Relaxed structures: Fd-3m PrPt2(100) on Fm-3m HfN(100)

4 cells of PrPt2(100) on 13 of HfN(100), with [01-1] along [015]; the film is strained by +4.8% and +4.8% in the plane and −6.0% along its normal. The learned potential PET-MAD placed the film on the substrate, for up to three pairs of terminations. DFT then relaxed up to 6 Å on each side of the interface, with the rest of the substrate held and the rest of the film rigid, and the same atoms of each slab alone.

The interface (78 Hf, 78 N, 24 Pr and 48 Pt atoms), relaxed in r2SCAN+rVV10:
228
Lattice="-9.5759 -6.3839 0 6.3839 -9.5759 0 0 0 38.4" pbc="T T F"
N -3.185 -12.768 7.274
N 0.007 -12.768 7.274
N -6.377 -9.576 7.274
N -3.185 -9.576 7.274
N 0.007 -9.576 7.274
N 3.199 -9.576 7.274
N -9.569 -6.384 7.274
N -6.377 -6.384 7.274
N -3.185 -6.384 7.274
N 0.007 -6.384 7.274
N 3.199 -6.384 7.274
N -3.185 -3.192 7.274
N 0.007 -3.192 7.274
Hf -1.591 -14.364 7.475
Hf -4.783 -11.172 7.475
Hf -1.591 -11.172 7.475
Hf 1.601 -11.172 7.475
Hf -7.975 -7.98 7.475
Hf -4.783 -7.98 7.475
Hf -1.591 -7.98 7.475
Hf 1.601 -7.98 7.475
Hf 4.793 -7.98 7.475
Hf -4.783 -4.788 7.475
Hf -1.591 -4.788 7.475
Hf 1.601 -4.788 7.475
Hf -1.591 -1.596 7.475
N -1.592 -14.364 9.613
Hf -3.19 -12.769 9.634
Hf 0.002 -12.769 9.634
N -4.784 -11.172 9.613
N -1.592 -11.172 9.613
N 1.6 -11.172 9.613
Hf -6.382 -9.577 9.634
Hf -3.19 -9.577 9.634
Hf 0.002 -9.577 9.634
Hf 3.194 -9.577 9.634
N -7.976 -7.98 9.613
N -4.784 -7.981 9.613
N -1.592 -7.981 9.613
N 1.6 -7.98 9.613
N 4.792 -7.981 9.613
Hf -9.574 -6.385 9.634
Hf -6.382 -6.385 9.634
Hf -3.19 -6.385 9.634
Hf 0.002 -6.385 9.634
Hf 3.194 -6.385 9.634
N -4.784 -4.788 9.613
N -1.592 -4.788 9.613
N 1.6 -4.788 9.613
Hf -3.19 -3.193 9.634
Hf 0.002 -3.193 9.634
N -1.592 -1.597 9.613
Hf -1.596 -14.364 11.886
N -3.192 -12.768 11.886
N 0 -12.768 11.886
Hf -4.788 -11.172 11.886
Hf -1.596 -11.172 11.886
Hf 1.596 -11.172 11.886
N -6.384 -9.576 11.886
N -3.192 -9.576 11.886
N 0 -9.576 11.886
N 3.192 -9.576 11.886
Hf -7.98 -7.98 11.886
Hf -4.788 -7.98 11.886
Hf -1.596 -7.98 11.886
Hf 1.596 -7.98 11.886
Hf 4.788 -7.98 11.886
N -6.384 -6.384 11.886
N -3.192 -6.384 11.886
N 0 -6.384 11.886
N 3.192 -6.384 11.886
Hf -4.788 -4.788 11.886
Hf -1.596 -4.788 11.886
Hf 1.596 -4.788 11.886
N -3.192 -3.192 11.886
N 0 -3.192 11.886
Hf -1.596 -1.596 11.886
N 0 0 11.886
N -1.595 -14.36 14.077
N -4.787 -11.172 14.089
N -1.595 -11.163 14.107
N 1.593 -11.163 14.096
N -7.979 -7.98 14.097
N -4.788 -7.974 14.084
N -1.594 -7.979 14.109
N 1.594 -7.979 14.102
N 4.786 -7.972 14.083
Hf -6.378 -6.383 14.149
N -4.786 -4.784 14.075
N -1.591 -4.78 14.096
N 1.597 -4.785 14.107
N -1.592 -1.598 14.091
Hf -3.198 -12.76 14.152
Hf -0.002 -12.758 14.164
Hf -6.387 -9.579 14.171
Hf -3.187 -9.569 14.166
Hf 0.005 -9.566 14.154
Hf 3.186 -9.573 14.175
Hf -9.573 -6.383 14.168
Hf -3.189 -6.373 14.161
Hf 0.003 -6.381 14.191
Hf 3.192 -6.386 14.165
Hf -3.187 -3.186 14.167
Hf 0.001 -3.195 14.158
Hf -1.602 -14.358 16.339
Hf -7.964 -7.982 16.341
Hf -4.782 -4.779 16.336
Hf -4.789 -11.185 16.358
Hf 1.605 -11.151 16.377
Hf -1.609 -11.145 16.354
Hf -1.599 -7.955 16.402
Hf 1.606 -7.982 16.386
Hf 4.791 -7.982 16.364
Hf -4.774 -7.95 16.352
Hf -1.599 -4.778 16.374
Hf 1.607 -4.796 16.401
Hf -1.606 -1.595 16.371
N -3.189 -12.765 16.499
N -0.009 -12.745 16.45
N -6.378 -9.573 16.485
N -3.19 -9.558 16.492
N -0.01 -9.565 16.488
N 3.194 -9.571 16.528
N -9.567 -6.39 16.456
N -6.383 -6.372 16.483
N -3.191 -6.367 16.503
N 0.006 -6.379 16.531
N 3.2 -6.383 16.506
N -3.191 -3.18 16.501
N 0.012 -3.188 16.482
N -1.609 -11.162 18.532
N -4.783 -11.118 18.548
N -7.955 -7.971 18.525
N -4.775 -8 18.541
N 1.556 -7.99 18.539
N 4.865 -8.038 18.525
N -1.542 -4.772 18.543
N -4.854 -4.718 18.48
N -1.592 -14.352 18.599
Hf -0.032 -12.769 18.57
Hf -9.536 -6.411 18.588
N -1.618 -1.569 18.615
N 1.606 -11.192 18.666
Hf -3.223 -9.572 18.68
Hf -6.351 -9.525 18.657
N -1.639 -7.926 18.722
Hf 0.017 -6.391 18.691
N 1.639 -4.793 18.748
Hf -3.185 -3.185 18.749
Hf -3.186 -12.791 18.811
Hf 3.181 -9.543 18.777
Hf 3.265 -6.404 18.807
Hf -6.369 -6.342 18.783
Hf -3.242 -6.3 18.792
Hf 0.022 -3.19 18.785
Hf -0.032 -9.585 18.856
Pt -1.902 -11.102 20.754
Pt -7.553 -7.785 20.812
Pt -4.547 -12.52 21.148
Pt 2.835 -7.784 21.082
Pt -4.955 -6.296 21.109
Pt -2.823 -4.61 21.081
Pt -0.333 -2.846 21.31
Pt 0.424 -9.425 21.375
Pr -2.13 -7.825 21.737
Pr 2.072 -4.657 21.667
Pr 1.092 -12.422 21.826
Pr 5.583 -9.176 21.878
Pt -3.824 -10.474 22.736
Pt -5.66 -8.293 22.746
Pt -2.301 -12.924 22.778
Pt -7.151 -5.851 22.78
Pt -0.82 -5.017 22.843
Pt 2.579 -9.794 22.854
Pt 0.865 -7.273 22.854
Pt -2.389 -2.607 22.905
Pr -3.953 -5.415 23.741
Pr -0.963 -10.339 23.752
Pr 3.877 -6.944 23.766
Pr 0.949 -2.089 23.754
Pt -0.288 -13.387 24.576
Pt -5.864 -10.219 24.603
Pt -3.584 -8.484 24.591
Pt -2.707 -14.896 24.652
Pt 2.03 -11.725 24.685
Pt 4.531 -10.158 24.655
Pt -1.144 -6.986 24.661
Pt 1.248 -5.298 24.659
Pr -3.289 -11.86 25.546
Pr 1.5 -8.674 25.52
Pr -6.34 -6.997 25.54
Pr -1.57 -3.804 25.536
Pt 0.095 -11.333 26.504
Pt -1.5 -8.935 26.509
Pt 4.883 -8.141 26.504
Pt -3.097 -6.545 26.504
Pt 3.288 -5.743 26.509
Pt -4.692 -4.147 26.509
Pt 1.691 -3.353 26.504
Pt 0.096 -0.955 26.509
Pr -1.477 -14.117 27.335
Pr 3.311 -10.925 27.335
Pr -4.669 -9.329 27.335
Pr 0.119 -6.137 27.335
Pt -2.037 -11.017 28.21
Pt 2.751 -7.825 28.21
Pt -5.229 -6.229 28.21
Pt -0.441 -3.037 28.21
Pt -4.494 -12.669 28.57
Pt 0.294 -9.477 28.57
Pt -7.686 -7.881 28.57
Pt -2.898 -4.689 28.57
Pr 0.92 -12.484 29.252
Pr 5.708 -9.292 29.252
Pr -2.272 -7.696 29.252
Pr 2.516 -4.504 29.252
Pt -2.237 -13.028 30.111
Pt -3.992 -10.451 30.111
Pt 2.551 -9.836 30.111
Pt -5.429 -8.24 30.111
Pt 0.796 -7.259 30.111
Pt -7.184 -5.663 30.111
Pt -0.641 -5.048 30.111
Pt -2.396 -2.471 30.111
Pr -1.442 -10.603 31.078
Pr 3.346 -7.411 31.078
Pr -4.634 -5.815 31.078
Pr 0.154 -2.623 31.078

The strained slab of Fd-3m PrPt2(100) alone (24 Pr and 48 Pt atoms), relaxed in r2SCAN+rVV10:
72
Lattice="-9.5759 -6.3839 0 6.3839 -9.5759 0 0 0 23.04" pbc="T T F"
Pt -4.483 -12.628 6.641
Pt -1.895 -10.898 6.561
Pt 0.311 -9.439 6.64
Pt -7.674 -7.845 6.642
Pt 2.895 -7.714 6.559
Pt -5.08 -6.117 6.561
Pt -2.883 -4.644 6.639
Pt -0.303 -2.922 6.559
Pr 0.851 -12.526 7.128
Pr 5.614 -9.35 7.127
Pr -2.365 -7.753 7.127
Pr 2.437 -4.552 7.128
Pt -2.355 -12.93 8.24
Pt -3.943 -10.553 8.244
Pt 2.434 -9.742 8.239
Pt -5.547 -8.146 8.238
Pt 0.847 -7.363 8.245
Pt -7.132 -5.768 8.245
Pt -0.759 -4.952 8.24
Pt -2.346 -2.572 8.245
Pr -0.831 -10.189 9.144
Pr 3.956 -6.997 9.144
Pr -4.022 -5.4 9.143
Pr 0.764 -2.209 9.144
Pt -2.719 -14.911 10.036
Pt -0.326 -13.315 10.008
Pt 2.069 -11.719 10.039
Pt -5.911 -10.123 10.038
Pt 4.462 -10.123 10.012
Pt -3.519 -8.527 10.011
Pt -1.124 -6.931 10.036
Pt 1.269 -5.335 10.01
Pr -3.246 -11.809 10.959
Pr 1.542 -8.618 10.96
Pr -6.437 -7.021 10.958
Pr -1.65 -3.83 10.96
Pt 0.087 -11.31 11.9
Pt -1.508 -8.912 11.905
Pt 4.875 -8.118 11.9
Pt -3.105 -6.522 11.9
Pt 3.28 -5.72 11.905
Pt -4.7 -4.124 11.905
Pt 1.683 -3.33 11.9
Pt 0.088 -0.932 11.905
Pr -1.485 -14.094 12.731
Pr 3.303 -10.902 12.731
Pr -4.677 -9.306 12.731
Pr 0.111 -6.114 12.731
Pt -2.045 -10.994 13.605
Pt 2.743 -7.802 13.605
Pt -5.237 -6.206 13.605
Pt -0.449 -3.014 13.605
Pt -4.502 -12.646 13.965
Pt 0.286 -9.454 13.965
Pt -7.694 -7.858 13.965
Pt -2.906 -4.666 13.965
Pr 0.912 -12.461 14.648
Pr 5.7 -9.269 14.648
Pr -2.28 -7.673 14.648
Pr 2.508 -4.481 14.648
Pt -2.245 -13.005 15.507
Pt -3.999 -10.428 15.506
Pt 2.543 -9.813 15.507
Pt -5.437 -8.217 15.507
Pt 0.788 -7.236 15.506
Pt -7.191 -5.64 15.506
Pt -0.649 -5.025 15.507
Pt -2.403 -2.448 15.506
Pr -1.45 -10.58 16.473
Pr 3.338 -7.388 16.473
Pr -4.642 -5.792 16.473
Pr 0.146 -2.6 16.473

The interface (78 Hf, 78 N, 24 Pr and 48 Pt atoms), relaxed in r2SCAN+rVV10:
228
Lattice="-9.5759 -6.3839 0 6.3839 -9.5759 0 0 0 38.4" pbc="T T F"
N -3.185 -12.768 7.25
N 0.007 -12.768 7.25
N -6.377 -9.576 7.25
N -3.185 -9.576 7.25
N 0.007 -9.576 7.25
N 3.199 -9.576 7.25
N -9.569 -6.384 7.25
N -6.377 -6.384 7.25
N -3.185 -6.384 7.25
N 0.007 -6.384 7.25
N 3.199 -6.384 7.25
N -3.185 -3.192 7.25
N 0.007 -3.192 7.25
Hf -1.591 -14.364 7.451
Hf -4.783 -11.172 7.451
Hf -1.591 -11.172 7.451
Hf 1.601 -11.172 7.451
Hf -7.975 -7.98 7.451
Hf -4.783 -7.98 7.451
Hf -1.591 -7.98 7.451
Hf 1.601 -7.98 7.451
Hf 4.793 -7.98 7.451
Hf -4.783 -4.788 7.451
Hf -1.591 -4.788 7.451
Hf 1.601 -4.788 7.451
Hf -1.591 -1.596 7.451
N -1.592 -14.364 9.589
Hf -3.19 -12.769 9.611
Hf 0.002 -12.769 9.611
N -4.784 -11.172 9.589
N -1.592 -11.172 9.589
N 1.6 -11.172 9.589
Hf -6.382 -9.577 9.611
Hf -3.19 -9.577 9.611
Hf 0.002 -9.577 9.611
Hf 3.194 -9.577 9.611
N -7.976 -7.98 9.589
N -4.784 -7.981 9.589
N -1.592 -7.981 9.589
N 1.6 -7.98 9.589
N 4.792 -7.981 9.589
Hf -9.574 -6.385 9.611
Hf -6.382 -6.385 9.611
Hf -3.19 -6.385 9.611
Hf 0.002 -6.385 9.611
Hf 3.194 -6.385 9.611
N -4.784 -4.788 9.589
N -1.592 -4.788 9.589
N 1.6 -4.788 9.589
Hf -3.19 -3.193 9.611
Hf 0.002 -3.193 9.611
N -1.592 -1.597 9.589
Hf -1.596 -14.364 11.863
N -3.192 -12.768 11.863
N 0 -12.768 11.863
Hf -4.788 -11.172 11.863
Hf -1.596 -11.172 11.863
Hf 1.596 -11.172 11.863
N -6.384 -9.576 11.863
N -3.192 -9.576 11.863
N 0 -9.576 11.863
N 3.192 -9.576 11.863
Hf -7.98 -7.98 11.863
Hf -4.788 -7.98 11.863
Hf -1.596 -7.98 11.863
Hf 1.596 -7.98 11.863
Hf 4.788 -7.98 11.863
N -6.384 -6.384 11.863
N -3.192 -6.384 11.863
N 0 -6.384 11.863
N 3.192 -6.384 11.863
Hf -4.788 -4.788 11.863
Hf -1.596 -4.788 11.863
Hf 1.596 -4.788 11.863
N -3.192 -3.192 11.863
N 0 -3.192 11.863
Hf -1.596 -1.596 11.863
N 0 0 11.863
N -1.596 -14.372 14.089
Hf -0.006 -12.778 14.109
N -4.792 -11.177 14.087
N -1.598 -11.181 14.057
N 1.603 -11.174 14.056
Hf -6.383 -9.582 14.146
Hf -3.2 -9.584 14.137
Hf 0 -9.574 14.124
Hf 3.203 -9.574 14.124
N -7.974 -7.984 14.075
N -4.783 -7.986 14.076
N -1.595 -7.979 14.06
N 1.6 -7.983 14.086
N 4.787 -7.987 14.094
Hf -6.388 -6.4 14.131
Hf -3.183 -6.394 14.102
Hf 0.007 -6.377 14.146
N -4.785 -4.796 14.081
N -1.598 -4.792 14.066
N 1.606 -4.793 14.091
Hf -3.181 -3.194 14.111
N -1.594 -1.595 14.075
Hf 0.005 -0.013 14.142
Hf -3.201 -12.785 14.151
Hf 3.19 -6.38 14.173
Hf 0.016 -3.188 14.165
Hf -1.606 -11.199 16.301
Hf 1.599 -11.167 16.283
Hf -1.595 -7.957 16.317
Hf -4.778 -4.827 16.322
Hf -1.572 -4.809 16.33
Hf -1.6 -14.409 16.377
N -0.006 -12.79 16.431
Hf -4.819 -11.189 16.376
N -3.195 -9.578 16.43
N -0.002 -9.58 16.43
N 3.189 -9.584 16.447
Hf -7.953 -7.991 16.364
Hf -4.79 -7.981 16.355
Hf 1.61 -7.962 16.374
Hf 4.779 -8.005 16.387
N -3.178 -6.393 16.447
Hf 1.627 -4.788 16.393
N -3.18 -3.199 16.397
Hf -1.566 -1.577 16.355
N -3.198 -12.796 16.468
N -6.368 -9.584 16.491
N -9.564 -6.397 16.515
N -6.378 -6.393 16.502
N 0.022 -6.38 16.491
N 3.189 -6.391 16.545
N 0.016 -3.196 16.491
N -1.628 -11.202 18.444
N 1.591 -11.169 18.354
N -1.549 -7.99 18.45
N -4.762 -4.812 18.421
N -7.939 -7.987 18.535
N -4.754 -7.956 18.538
N 4.714 -8.039 18.492
N -1.629 -4.763 18.493
N -1.545 -14.38 18.649
Hf -3.193 -9.595 18.618
Hf -0.023 -9.607 18.61
Hf -3.179 -3.217 18.566
N -1.581 -1.624 18.646
Hf -3.16 -12.784 18.674
Hf 0.01 -12.757 18.698
N -4.768 -11.172 18.722
N 1.56 -8.001 18.689
N 1.615 -4.777 18.688
Hf 0.049 -3.188 18.65
Hf 3.174 -9.626 18.834
Hf -6.337 -6.425 18.796
Hf -0.031 -6.352 18.782
Hf -6.363 -9.545 18.938
Hf 3.192 -6.416 18.895
Hf 0.025 -0.055 18.944
Hf -3.118 -6.43 18.96
Pt -4.745 -4.738 20.504
Pt 1.695 -11.419 20.568
Pt -4.264 -14.227 20.769
Pt -1.062 -11.097 20.891
Pt -2.243 -8.567 20.857
Pt -1.253 -5.899 21.184
Pt -6.294 -8.736 21.434
Pt -8.74 -7.412 21.514
Pr -1.567 -13.973 21.618
Pt 3.199 -9.454 21.553
Pr -1.784 -2.521 21.579
Pr -4.275 -11.138 21.681
Pr 0.573 -8.334 21.759
Pt 3.052 -6.737 21.802
Pr 1.308 -4.476 22.093
Pt -5.806 -6.184 22.394
Pt -3.478 -4.613 22.751
Pr -3.319 -7.545 23.129
Pr 0.881 -12.002 23.167
Pr 5.277 -9.041 23.454
Pt -1.155 -4.732 24.115
Pt -2.932 -12.671 24.261
Pt 1.819 -9.395 24.35
Pt -6.187 -7.972 24.318
Pt 0.209 -7.149 24.278
Pt -7.692 -5.628 24.277
Pt -2.663 -2.396 24.347
Pt -4.417 -10.407 24.395
Pr 3.228 -6.434 24.869
Pr -1.345 -9.952 25.031
Pr 0.482 -2.228 24.99
Pr -4.645 -5.2 25.233
Pt -3.321 -14.716 26.063
Pt -0.927 -13.119 26.067
Pt 1.467 -11.524 26.063
Pt -6.513 -9.928 26.063
Pt 3.861 -9.928 26.067
Pt -4.118 -8.331 26.067
Pt -1.725 -6.736 26.063
Pt 0.669 -5.139 26.067
Pr -3.786 -11.424 27.028
Pr 1.002 -8.232 27.028
Pr -6.978 -6.636 27.028
Pr -2.19 -3.444 27.028
Pt -0.498 -11.171 27.945
Pt 4.29 -7.979 27.945
Pt -3.69 -6.383 27.945
Pt 1.098 -3.191 27.945
Pt -2.117 -8.748 27.951
Pt 2.671 -5.556 27.951
Pt -5.309 -3.96 27.951
Pt -0.521 -0.768 27.951
Pr -2.243 -13.746 28.777
Pr 2.545 -10.554 28.777
Pr -5.435 -8.958 28.777
Pr -0.647 -5.766 28.777
Pt -4.824 -12.378 29.732
Pt -2.509 -10.838 29.73
Pt -0.036 -9.186 29.732
Pt -8.016 -7.59 29.732
Pt 2.279 -7.646 29.73
Pt -5.701 -6.05 29.73
Pt -3.228 -4.398 29.732
Pt -0.913 -2.858 29.73
Pr 0.315 -12.402 30.762
Pr 5.102 -9.21 30.762
Pr -2.877 -7.614 30.762
Pr 1.911 -4.422 30.762
Pt -1.516 -14.832 31.116
Pt 3.272 -11.64 31.116
Pt -4.708 -10.044 31.116
Pt 0.08 -6.852 31.116

The strained slab of Fd-3m PrPt2(100) alone (24 Pr and 48 Pt atoms), relaxed in r2SCAN+rVV10:
72
Lattice="-9.5759 -6.3839 0 6.3839 -9.5759 0 0 0 24" pbc="T T F"
Pt -4.948 -4.157 6.817
Pt -0.51 -12.011 6.888
Pr -2.212 -2.648 6.935
Pt 4.762 -8.499 6.997
Pr -7.645 -6.273 7.118
Pr -5.023 -11.943 7.619
Pr 0.147 -9.205 7.7
Pt -2.597 -13.552 7.783
Pt 2.911 -10.166 8.032
Pt 0.443 -2.153 8.14
Pr -3.863 -8.38 8.162
Pr 0.74 -5.217 8.334
Pt -2.265 -10.893 8.475
Pt -6.679 -9.66 8.535
Pt 2.658 -7.527 8.492
Pt -2.929 -4.823 8.579
Pt -5.361 -5.947 8.667
Pt -1.607 -7.128 9.098
Pr 0.703 -12.504 9.341
Pr 5.404 -9.322 9.512
Pt -4.394 -10.474 10.23
Pt -2.663 -2.481 10.165
Pt -7.512 -5.703 10.286
Pt 1.877 -9.723 10.41
Pt 0.692 -7.323 10.436
Pt -2.767 -12.742 10.461
Pt -5.866 -7.904 10.481
Pt -1.087 -4.692 10.511
Pr -1.316 -9.774 11.033
Pr 0.791 -2.373 11.04
Pr 3.592 -6.565 11.117
Pr -4.051 -5.521 11.228
Pt -3.042 -14.856 12.148
Pt 1.746 -11.664 12.148
Pt -6.234 -10.068 12.148
Pt -1.446 -6.876 12.148
Pt -0.648 -13.259 12.152
Pt 4.14 -10.068 12.152
Pt -3.84 -8.472 12.152
Pt 0.948 -5.279 12.152
Pr -3.507 -11.564 13.113
Pr 1.281 -8.372 13.113
Pr -6.699 -6.776 13.113
Pr -1.911 -3.584 13.113
Pt -0.219 -11.311 14.031
Pt -1.838 -8.888 14.037
Pt 4.569 -8.119 14.031
Pt -3.411 -6.523 14.031
Pt 2.95 -5.696 14.037
Pt -5.03 -4.1 14.037
Pt 1.377 -3.331 14.031
Pt -0.242 -0.908 14.037
Pr -1.964 -13.886 14.863
Pr 2.824 -10.694 14.863
Pr -5.156 -9.098 14.863
Pr -0.368 -5.907 14.863
Pt -4.545 -12.518 15.817
Pt -2.23 -10.978 15.815
Pt 0.243 -9.326 15.817
Pt 2.558 -7.786 15.815
Pt -7.737 -7.73 15.817
Pt -5.422 -6.19 15.815
Pt -2.949 -4.538 15.817
Pt -0.634 -2.998 15.815
Pr 0.593 -12.542 16.847
Pr 5.381 -9.35 16.847
Pr -2.599 -7.754 16.847
Pr 2.189 -4.562 16.847
Pt -4.429 -10.184 17.202
Pt 0.359 -6.992 17.202
Pt -7.621 -5.396 17.202
Pt -2.833 -2.204 17.202

The interface (78 Hf, 78 N, 24 Pr and 48 Pt atoms), relaxed in r2SCAN+rVV10:
228
Lattice="-9.5759 -6.3839 0 6.3839 -9.5759 0 0 0 38.4" pbc="T T F"
N -3.185 -12.768 7.473
N 0.007 -12.768 7.473
N -6.377 -9.576 7.473
N -3.185 -9.576 7.473
N 0.007 -9.576 7.473
N 3.199 -9.576 7.473
N -9.569 -6.384 7.473
N -6.377 -6.384 7.473
N -3.185 -6.384 7.473
N 0.007 -6.384 7.473
N 3.199 -6.384 7.473
N -3.185 -3.192 7.473
N 0.007 -3.192 7.473
Hf -1.591 -14.364 7.675
Hf -4.783 -11.172 7.675
Hf -1.591 -11.172 7.675
Hf 1.601 -11.172 7.675
Hf -7.975 -7.98 7.675
Hf -4.783 -7.98 7.675
Hf -1.591 -7.98 7.675
Hf 1.601 -7.98 7.675
Hf 4.793 -7.98 7.675
Hf -4.783 -4.788 7.675
Hf -1.591 -4.788 7.675
Hf 1.601 -4.788 7.675
Hf -1.591 -1.596 7.675
N -1.592 -14.364 9.813
Hf -3.19 -12.769 9.834
Hf 0.002 -12.769 9.834
N -4.784 -11.172 9.813
N -1.592 -11.172 9.813
N 1.6 -11.172 9.813
Hf -6.382 -9.577 9.834
Hf -3.19 -9.577 9.834
Hf 0.002 -9.577 9.834
Hf 3.194 -9.577 9.834
N -7.976 -7.98 9.813
N -4.784 -7.981 9.813
N -1.592 -7.981 9.813
N 1.6 -7.98 9.813
N 4.792 -7.981 9.813
Hf -9.574 -6.385 9.834
Hf -6.382 -6.385 9.834
Hf -3.19 -6.385 9.834
Hf 0.002 -6.385 9.834
Hf 3.194 -6.385 9.834
N -4.784 -4.788 9.813
N -1.592 -4.788 9.813
N 1.6 -4.788 9.813
Hf -3.19 -3.193 9.834
Hf 0.002 -3.193 9.834
N -1.592 -1.597 9.813
Hf -1.596 -14.364 12.086
N -3.192 -12.768 12.086
N 0 -12.768 12.086
Hf -4.788 -11.172 12.086
Hf -1.596 -11.172 12.086
Hf 1.596 -11.172 12.086
N -6.384 -9.576 12.086
N -3.192 -9.576 12.086
N 0 -9.576 12.086
N 3.192 -9.576 12.086
Hf -7.98 -7.98 12.086
Hf -4.788 -7.98 12.086
Hf -1.596 -7.98 12.086
Hf 1.596 -7.98 12.086
Hf 4.788 -7.98 12.086
N -6.384 -6.384 12.086
N -3.192 -6.384 12.086
N 0 -6.384 12.086
N 3.192 -6.384 12.086
Hf -4.788 -4.788 12.086
Hf -1.596 -4.788 12.086
Hf 1.596 -4.788 12.086
N -3.192 -3.192 12.086
N 0 -3.192 12.086
Hf -1.596 -1.596 12.086
N 0 0 12.086
Hf -3.181 -15.95 14.329
N -1.604 -14.368 14.31
N -4.784 -11.17 14.295
N -1.595 -11.176 14.313
N 1.599 -11.177 14.296
N -7.977 -7.974 14.304
N -4.78 -7.979 14.308
N -1.596 -7.985 14.303
N 1.598 -7.979 14.306
N 4.787 -7.982 14.31
N -4.78 -4.789 14.292
N -1.595 -4.785 14.294
N 1.597 -4.784 14.305
Hf -3.194 -3.198 14.302
N -1.598 -1.594 14.289
Hf -3.197 -12.768 14.393
Hf 0.001 -12.774 14.382
Hf -6.372 -9.574 14.389
Hf -3.185 -9.586 14.37
Hf -0.009 -9.57 14.358
Hf 3.19 -9.573 14.367
Hf -6.392 -6.386 14.372
Hf -3.182 -6.387 14.373
Hf 0.01 -6.396 14.361
Hf 3.19 -6.371 14.375
Hf 0.001 -3.188 14.374
N -3.182 -3.195 16.54
Hf -1.605 -1.594 16.549
Hf -1.609 -14.385 16.599
Hf -4.784 -11.162 16.567
Hf -1.584 -11.165 16.635
Hf 1.605 -11.204 16.564
N 3.183 -9.572 16.591
N 6.374 -9.575 16.629
Hf -4.78 -7.986 16.622
Hf -1.566 -7.997 16.578
Hf 1.585 -7.975 16.591
Hf 4.795 -7.987 16.612
Hf -7.982 -7.949 16.586
N -3.181 -6.397 16.613
Hf -4.767 -4.782 16.562
Hf -1.603 -4.775 16.563
Hf 1.603 -4.793 16.608
N 0.009 -3.186 16.603
N -3.18 -12.771 16.689
N -0.005 -12.779 16.657
N -6.392 -9.56 16.707
N -3.175 -9.573 16.731
N 0.017 -9.594 16.708
N -6.373 -6.382 16.703
N 0.002 -6.373 16.698
N 3.189 -6.388 16.718
N -4.781 -11.163 18.725
Hf 3.185 -9.701 18.706
Hf -3.124 -6.303 18.745
Hf -0.104 -3.127 18.699
N -1.626 -14.38 18.826
Hf 0.161 -12.815 18.806
N 1.663 -11.232 18.78
N -8.016 -7.954 18.8
N -1.556 -7.971 18.762
N 1.61 -8 18.803
N -4.727 -4.788 18.762
N -1.62 -4.747 18.822
N 1.557 -4.745 18.835
N -1.613 -1.602 18.753
Hf -3.288 -12.792 18.867
N -1.563 -11.209 18.852
Hf -6.296 -9.571 18.921
N 4.766 -8.034 18.896
N -4.752 -7.942 18.878
Hf -6.465 -6.383 18.981
Hf 0.016 -6.443 19.035
Hf 3.157 -6.292 18.976
Hf -3.153 -9.612 19.07
Hf 0.014 -9.534 19.088
Hf -9.536 -6.397 19.32
Hf -3.184 -3.203 19.546
Pr -1.335 -11.842 21.346
Pr 1.048 -4.113 21.316
Pr 3.753 -8.438 21.401
Pr -4.361 -7.298 21.396
Pt -3.834 -10.229 21.741
Pt -1.189 -8.9 21.68
Pt 0.844 -7.009 21.722
Pt -6.923 -5.698 21.782
Pt 3.595 -5.47 21.758
Pt -4.655 -3.909 21.768
Pt -2.142 -2.39 21.87
Pt 0.094 -0.586 21.886
Pr 1.447 -10.61 22.605
Pr -1.768 -5.412 22.64
Pr -3.354 -13.659 22.955
Pr -6.672 -8.584 22.97
Pt -0.264 -13.217 23.765
Pt -1.888 -10.693 23.847
Pt 4.532 -9.967 23.809
Pt -3.235 -8.321 23.791
Pt -4.941 -5.808 23.829
Pt -0.112 -2.658 23.756
Pt 2.942 -7.433 23.865
Pt 1.503 -5.126 23.85
Pr -0.139 -7.972 24.524
Pr -4.948 -11.096 24.668
Pr -3.342 -3.152 24.651
Pr -8.149 -6.306 24.759
Pt 0.258 -11.114 25.538
Pt -0.608 -4.731 25.549
Pt -2.185 -12.712 25.626
Pt 2.537 -9.529 25.565
Pt -5.341 -7.929 25.584
Pt 5.013 -7.916 25.617
Pt -2.895 -6.293 25.554
Pt 1.822 -3.107 25.639
Pr -2.567 -9.502 26.517
Pr 2.22 -6.311 26.517
Pr -5.759 -4.715 26.517
Pr -0.972 -1.523 26.517
Pt -2.584 -14.671 27.472
Pt -4.147 -12.321 27.474
Pt 2.204 -11.479 27.472
Pt -5.776 -9.883 27.472
Pt 0.641 -9.129 27.474
Pt -7.339 -7.533 27.474
Pt -0.988 -6.691 27.472
Pt -2.551 -4.341 27.474
Pr -0.977 -11.897 28.356
Pr 3.811 -8.705 28.356
Pr -4.169 -7.109 28.356
Pr 0.619 -3.917 28.356
Pt -3.763 -10.301 29.236
Pt -1.367 -8.705 29.237
Pt 1.025 -7.109 29.236
Pt -6.955 -5.513 29.236
Pt 3.421 -5.513 29.237
Pt -4.559 -3.917 29.237
Pt -2.167 -2.321 29.236
Pt 0.229 -0.725 29.237
Pr -3.374 -13.485 30.521
Pr 1.414 -10.293 30.521
Pr -6.566 -8.697 30.521
Pr -1.778 -5.505 30.521
Pt -0.252 -12.981 30.903
Pt -1.703 -10.804 30.912
Pt 4.536 -9.789 30.903
Pt -3.444 -8.193 30.903
Pt 3.085 -7.612 30.912
Pt -4.895 -6.016 30.912
Pt 1.344 -5.001 30.903
Pt -0.107 -2.824 30.912
